Orthorhombic ZnGa2Po4 from first principles

ZnGa2Po4 was modelled from ZnGa2Po4 (I-4; itself a constructed crystal) by rearranging the Zn and Ga atoms into a pattern of space group Ama2.

We optimised the atoms and lattice with plane-wave PBEsol in VASP, keeping the symmetry. We then ran the hybrid HSE06 (VASP) on the result. For comparison we relaxed it with the machine-learned potential PET-MAD-S 1.6.

Computing times, on virtual CPUs of a shared Intel Xeon server
Method | k-points | One run
PBEsol (VASP) | 4×4×3 | 3.8 min on 8 CPUs
r2SCAN (VASP) | 4×4×3 | 7.8 min on 12 CPUs
HSE06 (VASP) | 2×2×2 | 8.9 min on 16 CPUs
PET-MAD-S 1.6 | n/a | under 1 s on 1 CPU
One run is the wall time to compute the 14-atom cell from scratch, at fixed geometry with those k-points, plus any analysis of its bands, orbitals and charges, which differs between methods.

Spin-orbit coupling splits the 6p bands of Po by 2 eV or more, so the gaps, masses and densities of states of a method without it are rough.

The crystal is orthorhombic (Ama2). Its primitive cell in POSCAR format:
ZnGa2Po4
1.0
-3.0444 3.0444 6.0767
3.0444 -3.0444 6.0767
6.1204 6.1204 0
Zn Ga Po
2 4 8
Direct
0.0057 0.0057 0
0.0057 0.0057 0.5
0.495 0.495 0.5
0.495 0.495 0
0.0104 0.4885 0.25
0.4885 0.0104 0.75
0.6189 0.1076 0.0235
0.1076 0.6189 0.5235
0.615 0.6601 0.25
0.1064 0.1651 0.75
0.6189 0.1076 0.4765
0.1076 0.6189 0.9765
0.1651 0.1064 0.25
0.6601 0.615 0.75

Zn has 4 Po at 2.69 to 2.73 Å; Ga has 4 Po at 2.69 to 2.79 Å.

Method | Band gap (eV) | Formation energy (eV/atom) | Volume per atom (Å³) | Bulk modulus (GPa)
PBEsol | 0.00 | −0.126 | 32.35 | n/a
HSE06 | 0.18 | n/a | n/a | n/a
PET-MAD-S 1.6 | n/a | −0.253 | 33.13 | 31

It has no band gap in PBEsol.

At 0 K, PET-MAD-S 1.6 finds no imaginary vibration at the zone centre. In PBEsol another ordering, of space group C2, lies 12 meV/atom lower.